Relaxed crystal structures

PdAs (Fm-3m), relaxed in r2SCAN:
{"group": "Fm-3m", "cell": {"a": 5.191}, "sites": [["Pd", "4a", 0, 0, 0], ["As", "4b", 0.5, 0.5, 0.5]]}

PdBeAs (P4/nmm), relaxed in r2SCAN:
{"group": "P4/nmm", "origin": 1, "cell": {"a": 3.769, "c": 5.962}, "sites": [["Be", "2a", 0, 0, 0], ["Pd", "2c", 0, 0.5, 0.2563], ["As", "2c", 0, 0.5, 0.7134]]}

PdBeAs (F-43m), relaxed in r2SCAN:
{"group": "F-43m", "cell": {"a": 5.687}, "sites": [["As", "4a", 0, 0, 0], ["Be", "4b", 0.5, 0.5, 0.5], ["Pd", "4c", 0.25, 0.25, 0.25]]}

PdIn (Fm-3m), relaxed in r2SCAN:
{"group": "Fm-3m", "cell": {"a": 5.428}, "sites": [["Pd", "4a", 0, 0, 0], ["In", "4b", 0.5, 0.5, 0.5]]}

Pd2InAs (P4/mmm), relaxed in r2SCAN:
{"group": "P4/mmm", "cell": {"a": 3.775, "c": 5.302}, "sites": [["In", "1a", 0, 0, 0], ["Pd", "1c", 0.5, 0.5, 0], ["As", "1d", 0.5, 0.5, 0.5], ["Pd", "1b", 0, 0, 0.5]]}

PdBe2 (Fm-3m), relaxed in r2SCAN:
{"group": "Fm-3m", "cell": {"a": 5.32}, "sites": [["Pd", "4a", 0, 0, 0], ["Be", "8c", 0.25, 0.25, 0.25]]}

Pd4In3Ga (Pm-3m), relaxed in r2SCAN:
{"group": "Pm-3m", "cell": {"a": 5.363}, "sites": [["Ga", "1a", 0, 0, 0], ["In", "3c", 0, 0.5, 0.5], ["Pd", "1b", 0.5, 0.5, 0.5], ["Pd", "3d", 0.5, 0, 0]]}

Pd4In3Al (Pm-3m), relaxed in r2SCAN:
{"group": "Pm-3m", "cell": {"a": 5.36}, "sites": [["Al", "1a", 0, 0, 0], ["In", "3c", 0, 0.5, 0.5], ["Pd", "1b", 0.5, 0.5, 0.5], ["Pd", "3d", 0.5, 0, 0]]}
